Relaxed surfaces of Ta26S4Cs (P4/mmm)

Miller indices refer to the conventional cell with roughly a = 4.7 Å, c = 27.2 Å. A slab's termination, or an adsorbate's site, needn't be the most stable one. Unless it was free, the lattice is the bulk crystal's, which may come from another functional.

A (001) slab (2 Cs, 8 S and 52 Ta atoms), relaxed in r2SCAN:
62
Lattice="6.6203 0 0 0 6.6203 0 0 0 43.7814" pbc="T T F"
Cs 0 0 8.362
S 1.652 1.652 10.949
S 4.968 1.652 10.949
S 1.652 4.968 10.949
S 4.968 4.968 10.949
Ta 3.31 0 12.015
Ta 0 3.31 12.015
Ta 3.31 3.31 11.991
Ta 0 0 12.081
Ta 1.661 1.661 13.68
Ta 4.959 1.661 13.68
Ta 1.661 4.959 13.68
Ta 4.959 4.959 13.68
Ta 0 0 15.276
Ta 3.31 0 15.276
Ta 0 3.31 15.276
Ta 3.31 3.31 15.272
Ta 1.654 1.654 16.95
Ta 4.966 1.654 16.95
Ta 1.654 4.966 16.95
Ta 4.966 4.966 16.95
Ta 0 0 18.597
Ta 3.31 0 18.599
Ta 0 3.31 18.599
Ta 3.31 3.31 18.599
Ta 1.655 1.655 20.235
Ta 4.965 1.655 20.235
Ta 1.655 4.965 20.235
Ta 4.965 4.965 20.235
Ta 0 0 21.89
Ta 3.31 0 21.891
Ta 0 3.31 21.891
Ta 3.31 3.31 21.891
Ta 1.655 1.655 23.546
Ta 4.965 1.655 23.546
Ta 1.655 4.965 23.546
Ta 4.965 4.965 23.546
Ta 0 0 25.182
Ta 3.31 0 25.182
Ta 0 3.31 25.182
Ta 3.31 3.31 25.185
Ta 1.656 1.656 26.832
Ta 4.964 1.656 26.832
Ta 1.656 4.964 26.832
Ta 4.964 4.964 26.832
Ta 0 0 28.509
Ta 3.31 0 28.505
Ta 0 3.31 28.505
Ta 3.31 3.31 28.505
Ta 1.649 1.649 30.101
Ta 4.971 1.649 30.101
Ta 1.649 4.971 30.101
Ta 4.971 4.971 30.101
Ta 3.31 3.31 31.7
Ta 0 0 31.791
Ta 3.31 0 31.767
Ta 0 3.31 31.767
S 1.658 1.658 32.833
S 4.962 1.658 32.833
S 1.658 4.962 32.833
S 4.962 4.962 32.833
Cs 3.31 3.31 35.419

A (100) slab (3 Cs, 12 S and 78 Ta atoms), relaxed in r2SCAN with the first 31 atoms held:
93
Lattice="4.6812 0 0 0 27.4014 0 0 0 28.0831" pbc="T T F"
Ta 0 0 12.871
Ta 2.341 1.656 12.871
Ta 0 3.291 12.871
Ta 2.341 4.945 12.871
Ta 0 6.622 12.871
Ta 2.341 8.214 12.871
Ta 0 9.847 12.871
S 2.341 10.946 12.871
Cs 0 13.701 12.871
S 2.341 16.455 12.871
Ta 0 17.554 12.871
Ta 2.341 19.188 12.871
Ta 0 20.779 12.871
Ta 2.341 22.457 12.871
Ta 0 24.11 12.871
Ta 2.341 25.746 12.871
Ta 2.341 0 15.212
Ta 0 1.656 15.212
Ta 2.341 3.289 15.212
Ta 0 4.945 15.212
Ta 2.341 6.619 15.212
Ta 0 8.214 15.212
Ta 2.341 9.879 15.212
S 0 10.946 15.212
S 0 16.455 15.212
Ta 2.341 17.522 15.212
Ta 0 19.188 15.212
Ta 2.341 20.783 15.212
Ta 0 22.457 15.212
Ta 2.341 24.113 15.212
Ta 0 25.746 15.212
S 2.341 10.518 7.938
S 2.341 16.883 7.938
Cs 0 13.701 8.038
Ta 2.341 7.97 8.181
Ta 2.341 19.431 8.181
Ta 0 0 8.302
Ta 2.341 1.629 8.303
Ta 0 3.26 8.297
Ta 2.341 4.843 8.299
Ta 0 6.515 8.289
Ta 0 9.585 8.342
Ta 0 17.817 8.342
Ta 0 20.886 8.289
Ta 2.341 22.558 8.299
Ta 0 24.142 8.297
Ta 2.341 25.773 8.303
Ta 0 8.155 10.547
Ta 2.341 9.859 10.491
S 0 10.93 10.514
S 0 16.471 10.514
Ta 2.341 17.542 10.491
Ta 0 19.246 10.547
Ta 2.341 0 10.553
Ta 0 1.642 10.554
Ta 2.341 3.268 10.568
Ta 0 4.914 10.556
Ta 2.341 6.544 10.561
Ta 2.341 20.858 10.561
Ta 0 22.488 10.556
Ta 2.341 24.134 10.568
Ta 0 25.76 10.554
Ta 0 0 17.527
Ta 2.341 1.638 17.528
Ta 0 3.261 17.513
Ta 2.341 4.897 17.522
Ta 0 6.525 17.515
Ta 2.341 8.131 17.536
Ta 2.341 19.27 17.536
Ta 0 20.876 17.515
Ta 2.341 22.504 17.522
Ta 0 24.14 17.513
Ta 2.341 25.764 17.528
Ta 0 9.807 17.573
S 2.341 10.902 17.586
S 2.341 16.499 17.586
Ta 0 17.594 17.573
Cs 0 13.701 18.726
Ta 2.341 9.545 19.747
Ta 2.341 17.856 19.747
Ta 2.341 0 19.788
Ta 0 1.619 19.786
Ta 2.341 3.242 19.794
Ta 0 4.814 19.792
Ta 2.341 6.472 19.803
Ta 2.341 20.929 19.803
Ta 0 22.588 19.792
Ta 2.341 24.159 19.794
Ta 0 25.782 19.786
Ta 0 7.912 19.913
Ta 0 19.49 19.913
S 0 10.426 20.141
S 0 16.976 20.141

A (210) slab (5 Cs, 20 S and 130 Ta atoms), relaxed in r2SCAN with the first 62 atoms held:
155
Lattice="10.4676 0 0 0 27.4014 0 0 0 25.8008" pbc="T T F"
Ta 9.421 0 11.33
Ta 4.187 1.656 11.33
Ta 9.421 3.289 11.33
Ta 4.187 4.945 11.33
Ta 9.421 6.619 11.33
Ta 4.187 8.214 11.33
Ta 9.421 9.879 11.33
S 4.187 10.946 11.33
S 4.187 16.455 11.33
Ta 9.421 17.522 11.33
Ta 4.187 19.188 11.33
Ta 9.421 20.783 11.33
Ta 4.187 22.457 11.33
Ta 9.421 24.113 11.33
Ta 4.187 25.746 11.33
Ta 2.094 0 12.377
Ta 7.327 1.656 12.377
Ta 2.094 3.291 12.377
Ta 7.327 4.945 12.377
Ta 2.094 6.622 12.377
Ta 7.327 8.214 12.377
Ta 2.094 9.847 12.377
S 7.327 10.946 12.377
Cs 2.094 13.701 12.377
S 7.327 16.455 12.377
Ta 2.094 17.554 12.377
Ta 7.327 19.188 12.377
Ta 2.094 20.779 12.377
Ta 7.327 22.457 12.377
Ta 2.094 24.11 12.377
Ta 7.327 25.746 12.377
Ta 5.234 0 13.424
Ta 0 1.656 13.424
Ta 5.234 3.289 13.424
Ta 0 4.945 13.424
Ta 5.234 6.619 13.424
Ta 0 8.214 13.424
Ta 5.234 9.879 13.424
S 0 10.946 13.424
S 0 16.455 13.424
Ta 5.234 17.522 13.424
Ta 0 19.188 13.424
Ta 5.234 20.783 13.424
Ta 0 22.457 13.424
Ta 5.234 24.113 13.424
Ta 0 25.746 13.424
Ta 8.374 0 14.471
Ta 3.14 1.656 14.471
Ta 8.374 3.291 14.471
Ta 3.14 4.945 14.471
Ta 8.374 6.622 14.471
Ta 3.14 8.214 14.471
Ta 8.374 9.847 14.471
S 3.14 10.946 14.471
Cs 8.374 13.701 14.471
S 3.14 16.455 14.471
Ta 8.374 17.554 14.471
Ta 3.14 19.188 14.471
Ta 8.374 20.779 14.471
Ta 3.14 22.457 14.471
Ta 8.374 24.11 14.471
Ta 3.14 25.746 14.471
S 5.047 10.4 8.033
S 5.047 17.002 8.033
Ta 0.12 6.502 8.324
Ta 5.462 7.992 8.342
Ta 5.462 19.41 8.342
Ta 0.12 20.9 8.324
Ta 0.08 0 8.441
Ta 5.299 1.63 8.432
Ta 0.082 3.276 8.436
Ta 5.374 4.882 8.413
Ta 0.126 9.348 8.374
Cs 10.292 13.701 8.382
Ta 0.126 18.053 8.374
Ta 5.374 22.52 8.413
Ta 0.082 24.126 8.436
Ta 5.299 25.771 8.432
Cs 5.632 13.701 9.047
S 8.443 10.646 9.103
S 8.443 16.756 9.103
Ta 3.199 0 9.239
Ta 8.437 1.632 9.233
Ta 3.219 3.312 9.233
Ta 8.416 4.884 9.213
Ta 3.232 6.585 9.193
Ta 8.371 7.991 9.188
Ta 8.371 19.411 9.188
Ta 3.232 20.816 9.193
Ta 8.416 22.517 9.213
Ta 3.219 24.089 9.233
Ta 8.437 25.769 9.233
Ta 3.078 9.608 9.287
Ta 3.078 17.794 9.287
Ta 6.314 9.821 10.212
S 1.076 10.826 10.241
S 1.076 16.575 10.241
Ta 6.314 17.58 10.212
Ta 6.267 0 10.312
Ta 1.044 1.652 10.306
Ta 6.275 3.264 10.321
Ta 1.041 4.938 10.303
Ta 1.041 22.463 10.303
Ta 6.275 24.138 10.321
Ta 1.044 25.749 10.306
Ta 6.296 6.527 10.366
Ta 1.045 8.081 10.353
Ta 1.045 19.32 10.353
Ta 6.296 20.874 10.366
Ta 1.033 6.524 15.435
Ta 6.284 8.074 15.447
Ta 6.284 19.327 15.447
Ta 1.033 20.877 15.435
Ta 1.06 0 15.488
Ta 6.283 1.651 15.495
Ta 1.051 3.263 15.479
Ta 6.285 4.933 15.496
Ta 6.285 22.468 15.496
Ta 1.051 24.138 15.479
Ta 6.283 25.751 15.495
Ta 1.024 9.83 15.595
S 6.249 10.81 15.566
S 6.249 16.592 15.566
Ta 1.024 17.572 15.595
Ta 4.257 9.58 16.514
Ta 4.257 17.822 16.514
Ta 4.128 0 16.563
Ta 9.358 1.633 16.568
Ta 4.107 3.313 16.568
Ta 9.377 4.883 16.592
Ta 4.097 6.581 16.61
Ta 9.425 7.971 16.622
Ta 9.425 19.43 16.622
Ta 4.097 20.82 16.61
Ta 9.377 22.518 16.592
Ta 4.107 24.088 16.568
Ta 9.358 25.768 16.568
S 9.353 10.606 16.679
S 9.353 16.795 16.679
Cs 3.391 13.701 17.261
Ta 7.249 0 17.36
Ta 2.028 1.629 17.369
Ta 7.243 3.271 17.366
Ta 1.947 4.879 17.389
Ta 7.216 9.342 17.423
Ta 7.216 18.059 17.423
Ta 1.947 22.523 17.389
Ta 7.243 24.13 17.366
Ta 2.028 25.773 17.369
Ta 7.19 6.486 17.487
Ta 1.853 7.984 17.466
Ta 1.853 19.418 17.466
Ta 7.19 20.915 17.487
S 2.298 10.384 17.773
S 2.298 17.017 17.773

A (101) slab (3 Cs, 12 S and 78 Ta atoms), relaxed in r2SCAN with the first 45 atoms held:
93
Lattice="4.6812 0 0 0 27.7984 0 0 0 31.6026" pbc="T T F"
Ta 2.341 0.055 12.619
S 0 15.038 12.804
Ta 0 1.668 12.895
Ta 2.341 16.09 12.984
Ta 2.341 3.298 13.173
Ta 0 17.731 13.265
Ta 0 4.951 13.456
Ta 2.341 19.303 13.533
Ta 2.341 6.52 13.724
Ta 0 20.953 13.815
Ta 0 8.13 13.999
Ta 2.341 22.586 14.094
S 2.341 9.213 14.184
Ta 0 24.196 14.369
Cs 0 11.928 14.648
Ta 2.341 25.828 14.648
Ta 0 27.46 14.927
S 2.341 14.644 15.112
Ta 2.341 1.271 15.202
Ta 0 15.727 15.297
Ta 0 2.903 15.48
Ta 2.341 17.337 15.572
Ta 2.341 4.554 15.762
Ta 0 18.906 15.84
Ta 0 6.126 16.031
Ta 2.341 20.559 16.122
Ta 2.341 7.767 16.311
Ta 0 22.189 16.401
S 0 8.819 16.491
Ta 2.341 23.802 16.676
Ta 0 25.433 16.955
Ta 2.341 27.065 17.234
S 0 14.25 17.419
Ta 0 0.879 17.509
Ta 2.341 15.301 17.598
Ta 2.341 2.509 17.788
Ta 0 16.943 17.879
Ta 0 4.163 18.07
Ta 2.341 18.515 18.147
Ta 2.341 5.731 18.338
Ta 0 20.165 18.429
Ta 0 7.342 18.613
Ta 2.341 21.797 18.708
S 2.341 8.425 18.798
Ta 0 23.407 18.983
S 0 16.366 8.051
Ta 2.341 17.171 8.572
Ta 0 18.816 8.68
Ta 2.341 20.216 9.03
Ta 0 21.855 9.32
Ta 2.341 23.407 9.586
Ta 0 25.003 9.869
Cs 0 12.686 9.986
Ta 2.341 26.616 10.14
Ta 0 0.422 10.414
S 2.341 15.456 10.479
Ta 2.341 2.044 10.684
Ta 0 16.566 10.666
Ta 0 3.633 10.956
Ta 2.341 18.204 10.987
Ta 2.341 5.281 11.224
Ta 0 19.782 11.277
Ta 0 6.748 11.353
Ta 2.341 21.389 11.544
S 0 9.294 11.604
Ta 2.341 8.338 11.806
Ta 0 23.002 11.83
Ta 2.341 24.607 12.086
Ta 0 26.228 12.357
Ta 2.341 25.031 19.242
Ta 0 26.65 19.513
Cs 0 11.234 19.711
Ta 2.341 0.455 19.769
Ta 0 15.172 19.804
S 2.341 14.199 20.021
Ta 0 2.061 20.055
Ta 2.341 3.665 20.321
Ta 2.341 16.737 20.254
Ta 0 18.192 20.379
Ta 0 5.239 20.629
Ta 2.341 19.84 20.648
Ta 2.341 6.899 20.939
Ta 0 21.419 20.918
S 0 7.928 21.116
Ta 2.341 23.041 21.19
Ta 0 24.642 21.464
Ta 2.341 26.246 21.734
Ta 0 0.041 22.017
Ta 2.341 1.586 22.283
Ta 0 3.211 22.581
Ta 2.341 4.6 22.929
Ta 0 6.258 23.048
S 2.341 7.02 23.571

A (101) slab (5 Cs, 20 S and 130 Ta atoms), relaxed in r2SCAN with the first 45 atoms held:
155
Lattice="4.6812 0 0 0 27.7984 0 0 0 40.8314" pbc="T T F"
Ta 2.341 27.065 17.234
S 0 14.25 17.419
Ta 0 0.879 17.509
Ta 2.341 15.301 17.598
Ta 2.341 2.509 17.788
Ta 0 16.943 17.879
Ta 0 4.163 18.07
Ta 2.341 18.515 18.147
Ta 2.341 5.731 18.338
Ta 0 20.165 18.429
Ta 0 7.342 18.613
Ta 2.341 21.797 18.708
S 2.341 8.425 18.798
Ta 0 23.407 18.983
Cs 0 11.14 19.262
Ta 2.341 25.039 19.262
Ta 0 26.671 19.541
S 2.341 13.855 19.726
Ta 2.341 0.483 19.816
Ta 0 14.938 19.911
Ta 0 2.115 20.095
Ta 2.341 16.549 20.186
Ta 2.341 3.765 20.377
Ta 0 18.118 20.454
Ta 0 5.337 20.645
Ta 2.341 19.771 20.737
Ta 2.341 6.979 20.926
Ta 0 21.401 21.015
S 0 8.031 21.105
Ta 2.341 23.013 21.291
Ta 0 24.645 21.569
Ta 2.341 26.277 21.848
S 0 13.461 22.033
Ta 0 0.091 22.124
Ta 2.341 14.513 22.213
Ta 2.341 1.721 22.402
Ta 0 16.155 22.493
Ta 0 3.374 22.684
Ta 2.341 17.727 22.762
Ta 2.341 4.943 22.952
Ta 0 19.377 23.044
Ta 0 6.553 23.228
Ta 2.341 21.009 23.323
S 2.341 7.637 23.413
Ta 0 22.619 23.598
S 0 16.388 7.994
Ta 2.341 17.181 8.549
Ta 0 18.821 8.686
Ta 2.341 20.219 9.055
Ta 0 21.854 9.357
Ta 2.341 23.396 9.619
Cs 0 12.701 9.903
Ta 0 24.983 9.897
Ta 2.341 26.594 10.173
Ta 0 0.407 10.439
S 2.341 15.44 10.421
Ta 0 16.563 10.609
Ta 2.341 2.007 10.7
Ta 0 3.566 10.966
Ta 2.341 18.198 10.985
Ta 2.341 5.216 11.23
Ta 0 19.778 11.294
Ta 0 6.679 11.357
S 0 9.233 11.519
Ta 2.341 21.38 11.581
Ta 2.341 8.263 11.777
Ta 0 22.999 11.869
Ta 2.341 24.602 12.117
Ta 0 26.216 12.384
Ta 2.341 0.032 12.655
S 0 15.039 12.717
Ta 0 1.632 12.942
Ta 2.341 16.059 12.923
Ta 2.341 3.26 13.208
Ta 0 17.714 13.239
Ta 0 4.868 13.472
Ta 2.341 19.288 13.566
Ta 2.341 6.458 13.723
Ta 0 20.942 13.847
Ta 0 8.116 13.913
S 2.341 9.207 14.133
Ta 2.341 22.581 14.136
Ta 0 24.199 14.416
Cs 0 11.908 14.552
Ta 2.341 25.824 14.679
Ta 0 27.447 14.956
S 2.341 14.639 15.077
Ta 2.341 1.266 15.22
Ta 0 15.715 15.259
Ta 0 2.902 15.493
Ta 2.341 17.315 15.565
Ta 2.341 4.55 15.785
Ta 0 18.887 15.84
Ta 0 6.136 16.012
Ta 2.341 20.545 16.145
Ta 2.341 7.786 16.285
S 0 8.81 16.436
Ta 0 22.178 16.419
Ta 2.341 23.795 16.697
Ta 0 25.432 16.973
Ta 2.341 24.253 23.856
Cs 0 10.344 23.978
Ta 0 25.891 24.132
S 2.341 13.08 24.402
Ta 2.341 27.506 24.409
Ta 0 14.136 24.557
Ta 0 1.343 24.684
Ta 2.341 15.751 24.82
Ta 2.341 2.999 24.994
Ta 0 17.334 25.045
Ta 0 4.573 25.27
Ta 2.341 18.989 25.332
Ta 2.341 6.206 25.582
Ta 0 20.62 25.606
S 0 7.248 25.767
Ta 2.341 22.241 25.871
Ta 0 23.864 26.146
Ta 2.341 25.486 26.41
S 0 12.69 26.715
Ta 0 27.106 26.689
Ta 2.341 13.745 26.917
Ta 2.341 0.944 26.978
Ta 0 15.441 27.108
Ta 0 2.599 27.269
Ta 2.341 17.037 27.353
Ta 2.341 4.171 27.597
Ta 0 18.637 27.616
Ta 0 5.794 27.906
Ta 2.341 20.264 27.882
S 2.341 6.849 28.119
Ta 0 21.86 28.17
Ta 2.341 23.468 28.442
Ta 0 25.08 28.707
Cs 0 9.706 29.032
Ta 2.341 26.68 28.954
Ta 0 13.687 29.066
Ta 0 0.491 29.244
S 2.341 12.7 29.339
Ta 2.341 2.089 29.531
Ta 2.341 15.248 29.478
Ta 0 16.696 29.604
Ta 0 3.667 29.862
Ta 2.341 18.341 29.865
Ta 0 19.887 30.128
Ta 2.341 5.324 30.225
S 0 6.361 30.406
Ta 2.341 21.484 30.391
Ta 0 23.09 30.654
Ta 2.341 24.692 30.93
Ta 0 26.275 31.211
Ta 2.341 0.008 31.473
Ta 0 1.627 31.783
Ta 2.341 3.012 32.154
Ta 0 4.663 32.302
S 2.341 5.413 32.857

A (201) slab (5 Cs, 20 S and 130 Ta atoms), relaxed in r2SCAN with the first 56 atoms held:
155
Lattice="4.6812 0 0 0 55.0024 0 0 0 27.8062" pbc="T T F"
Ta 2.341 4.528 11.875
Ta 0 32.03 11.875
Ta 0 6.2 12.017
Ta 2.341 33.698 12.017
Ta 2.341 7.785 12.153
Ta 0 35.287 12.153
Ta 0 9.413 12.292
Ta 2.341 36.946 12.295
S 2.341 10.508 12.385
S 0 38.009 12.385
Cs 0 13.253 12.62
S 2.341 15.997 12.854
Ta 0 17.092 12.948
S 0 43.498 12.854
Ta 2.341 44.562 12.945
Ta 2.341 18.72 13.087
Ta 0 46.221 13.087
Ta 0 20.305 13.222
Ta 2.341 47.81 13.223
Ta 2.341 21.977 13.365
Ta 0 49.478 13.365
Ta 0 23.624 13.506
Ta 2.341 51.128 13.506
Ta 2.341 25.254 13.645
Ta 0 52.755 13.645
Ta 0 26.904 13.786
Ta 2.341 54.405 13.786
Ta 0 1.052 13.927
Ta 2.341 28.553 13.927
Ta 2.341 2.679 14.066
Ta 0 30.183 14.066
Ta 0 4.329 14.207
Ta 2.341 31.83 14.207
Ta 2.341 5.997 14.349
Ta 0 33.502 14.35
Ta 0 7.586 14.485
Ta 2.341 35.087 14.485
Ta 2.341 9.246 14.627
Ta 0 36.715 14.624
S 0 10.309 14.718
S 2.341 37.81 14.718
Cs 0 40.555 14.952
S 0 15.798 15.186
S 2.341 43.299 15.186
Ta 2.341 16.861 15.277
Ta 0 44.394 15.28
Ta 0 18.521 15.419
Ta 2.341 46.022 15.419
Ta 2.341 20.109 15.555
Ta 0 47.607 15.554
Ta 0 21.778 15.697
Ta 2.341 49.279 15.697
Ta 2.341 23.427 15.838
Ta 0 50.926 15.838
Ta 0 25.055 15.977
Ta 2.341 52.556 15.977
S 2.341 17.002 7.977
S 0 44.414 8.004
Ta 0 17.798 8.439
Ta 2.341 19.465 8.42
Ta 0 46.913 8.431
Ta 2.341 45.269 8.456
Ta 0 20.873 8.654
Ta 2.341 48.337 8.666
Ta 2.341 22.532 8.81
Ta 0 50.009 8.812
Ta 0 24.085 8.944
Ta 2.341 51.57 8.945
Ta 2.341 25.691 9.098
Ta 0 53.182 9.096
Ta 0 27.326 9.247
Ta 2.341 54.815 9.246
Ta 0 1.449 9.382
Ta 2.341 28.954 9.379
Ta 2.341 3.072 9.502
Ta 0 30.578 9.502
Ta 0 4.647 9.637
Ta 2.341 32.159 9.642
Cs 0 40.932 9.728
Ta 2.341 6.328 9.766
Ta 0 7.78 9.762
S 0 10.306 9.805
Ta 0 33.84 9.77
Ta 2.341 35.301 9.773
S 2.341 37.853 9.787
Ta 2.341 9.411 10.088
Ta 0 36.904 10.09
S 0 16.305 10.507
S 2.341 43.741 10.502
Ta 2.341 17.34 10.591
Ta 0 44.839 10.596
Ta 0 19.02 10.764
Ta 2.341 46.501 10.779
Ta 2.341 20.617 10.939
Ta 0 48.101 10.934
Ta 0 22.237 11.064
Ta 2.341 49.722 11.062
Ta 2.341 23.871 11.216
Ta 0 51.365 11.212
Ta 0 25.488 11.335
Ta 2.341 52.985 11.334
Ta 2.341 27.121 11.473
Ta 0 54.617 11.471
Ta 2.341 1.255 11.609
Ta 0 28.758 11.61
Ta 0 2.877 11.763
Ta 2.341 30.379 11.761
Ta 2.341 26.693 16.107
Ta 0 54.191 16.106
Ta 2.341 0.822 16.242
Ta 0 28.328 16.241
Ta 0 2.441 16.361
Ta 2.341 29.947 16.364
Ta 2.341 4.082 16.512
Ta 0 31.597 16.516
Ta 0 5.705 16.636
Ta 2.341 33.219 16.643
Ta 2.341 7.305 16.793
Ta 0 34.821 16.79
Ta 0 8.966 16.976
Ta 2.341 36.513 16.999
S 2.341 10.065 17.069
S 0 37.576 17.057
Ta 0 16.904 17.481
Ta 2.341 44.365 17.48
Cs 0 12.875 17.836
S 2.341 15.954 17.784
Ta 2.341 18.508 17.798
Ta 0 19.966 17.802
S 0 43.426 17.764
Ta 0 45.987 17.797
Ta 2.341 47.459 17.803
Ta 2.341 21.645 17.941
Ta 0 49.136 17.942
Ta 0 23.229 18.073
Ta 2.341 50.726 18.074
Ta 2.341 24.864 18.202
Ta 0 52.361 18.204
Ta 0 26.502 18.335
Ta 2.341 53.993 18.336
Ta 0 0.627 18.479
Ta 2.341 28.136 18.477
Ta 2.341 2.24 18.629
Ta 0 29.754 18.625
Ta 0 3.798 18.762
Ta 2.341 31.323 18.757
Ta 2.341 5.469 18.908
Ta 0 33.001 18.905
Ta 0 6.892 19.14
Ta 2.341 8.535 19.115
Ta 2.341 34.435 19.135
Ta 0 36.044 19.114
Cs 0 39.966 19.531
S 0 9.392 19.567
S 2.341 36.97 19.591

A (201) slab (5 Cs, 20 S and 130 Ta atoms), relaxed in r2SCAN with the first 63 atoms held:
155
Lattice="4.6812 0 0 0 55.0024 0 0 0 29.9039" pbc="T T F"
Cs 0 13.253 12.62
S 2.341 15.997 12.854
Ta 0 17.092 12.948
S 0 43.498 12.854
Ta 2.341 44.562 12.945
Ta 2.341 18.72 13.087
Ta 0 46.221 13.087
Ta 0 20.305 13.222
Ta 2.341 47.81 13.223
Ta 2.341 21.977 13.365
Ta 0 49.478 13.365
Ta 0 23.624 13.506
Ta 2.341 51.128 13.506
Ta 2.341 25.254 13.645
Ta 0 52.755 13.645
Ta 0 26.904 13.786
Ta 2.341 54.405 13.786
Ta 0 1.052 13.927
Ta 2.341 28.553 13.927
Ta 2.341 2.679 14.066
Ta 0 30.183 14.066
Ta 0 4.329 14.207
Ta 2.341 31.83 14.207
Ta 2.341 5.997 14.349
Ta 0 33.502 14.35
Ta 0 7.586 14.485
Ta 2.341 35.087 14.485
Ta 2.341 9.246 14.627
Ta 0 36.715 14.624
S 0 10.309 14.718
S 2.341 37.81 14.718
Cs 0 40.555 14.952
S 0 15.798 15.186
S 2.341 43.299 15.186
Ta 2.341 16.861 15.277
Ta 0 44.394 15.28
Ta 0 18.521 15.419
Ta 2.341 46.022 15.419
Ta 2.341 20.109 15.555
Ta 0 47.607 15.554
Ta 0 21.778 15.697
Ta 2.341 49.279 15.697
Ta 2.341 23.427 15.838
Ta 0 50.926 15.838
Ta 0 25.055 15.977
Ta 2.341 52.556 15.977
Ta 2.341 26.704 16.118
Ta 0 54.206 16.118
Ta 2.341 0.853 16.259
Ta 0 28.354 16.259
Ta 0 2.483 16.398
Ta 2.341 29.981 16.398
Ta 2.341 4.13 16.539
Ta 0 31.631 16.539
Ta 0 5.801 16.682
Ta 2.341 33.299 16.681
Ta 2.341 7.387 16.817
Ta 0 34.888 16.817
Ta 0 9.015 16.956
S 2.341 10.11 17.05
Ta 2.341 36.548 16.959
S 0 37.611 17.05
Cs 0 12.854 17.284
S 2.341 16.997 7.979
Ta 0 17.795 8.442
Ta 2.341 19.46 8.419
Ta 0 20.874 8.65
Ta 2.341 22.516 8.811
Ta 0 24.079 8.945
Ta 2.341 25.692 9.093
Ta 0 27.307 9.23
Ta 2.341 28.923 9.371
Ta 0 30.546 9.505
Ta 2.341 32.122 9.64
Ta 0 33.784 9.774
Ta 2.341 35.242 9.792
S 2.341 37.801 9.767
Ta 0 36.837 10.089
Cs 0 40.935 10.117
S 2.341 44.075 10.334
S 0 16.296 10.508
Ta 2.341 17.335 10.595
Ta 2.341 46.605 10.739
Ta 0 19.016 10.763
Ta 0 44.972 10.777
Ta 2.341 20.612 10.939
Ta 0 48.041 10.983
Ta 0 22.233 11.069
Ta 2.341 49.713 11.129
Ta 2.341 23.856 11.219
Ta 0 25.475 11.341
Ta 0 51.319 11.274
Ta 2.341 52.956 11.424
Ta 2.341 27.109 11.479
Ta 0 28.74 11.618
Ta 0 54.593 11.574
Ta 2.341 1.233 11.702
Ta 0 2.866 11.83
Ta 2.341 30.359 11.769
Ta 0 31.999 11.9
Ta 2.341 4.47 11.96
Ta 2.341 33.62 12.043
Ta 0 6.146 12.103
Ta 2.341 7.595 12.102
S 2.341 10.152 12.136
Ta 0 35.227 12.165
Ta 2.341 36.93 12.255
Ta 0 9.2 12.418
S 0 37.994 12.368
Ta 2.341 44.367 17.484
S 2.341 15.67 17.553
Ta 0 16.757 17.64
Ta 2.341 18.42 17.75
S 0 43.426 17.759
Ta 0 45.99 17.797
Ta 2.341 47.454 17.801
Ta 0 20.016 17.859
Ta 0 49.127 17.943
Ta 2.341 21.635 18.003
Ta 0 23.262 18.132
Ta 2.341 50.738 18.072
Ta 0 52.375 18.2
Ta 2.341 24.879 18.287
Ta 2.341 54.013 18.33
Ta 0 26.512 18.426
Ta 0 0.652 18.479
Ta 2.341 2.282 18.633
Ta 2.341 28.143 18.566
Ta 0 29.763 18.689
Ta 0 3.882 18.781
Ta 2.341 31.393 18.837
Ta 2.341 5.552 18.925
Ta 0 33.015 18.97
Ta 2.341 8.635 19.132
Ta 2.341 34.612 19.126
Ta 0 6.973 19.176
Ta 0 36.27 19.308
S 2.341 37.39 19.399
S 0 9.478 19.55
Cs 0 40.183 19.674
Ta 2.341 16.824 19.835
S 0 15.925 20.134
Ta 0 18.445 20.142
Ta 2.341 19.884 20.154
Ta 0 21.532 20.278
Ta 2.341 23.095 20.411
Ta 0 24.709 20.539
Ta 2.341 26.321 20.678
Ta 0 27.936 20.813
Ta 2.341 29.551 20.959
Ta 0 31.12 21.094
Ta 2.341 32.774 21.245
Ta 2.341 35.848 21.445
Ta 0 34.2 21.477
S 0 36.695 21.897
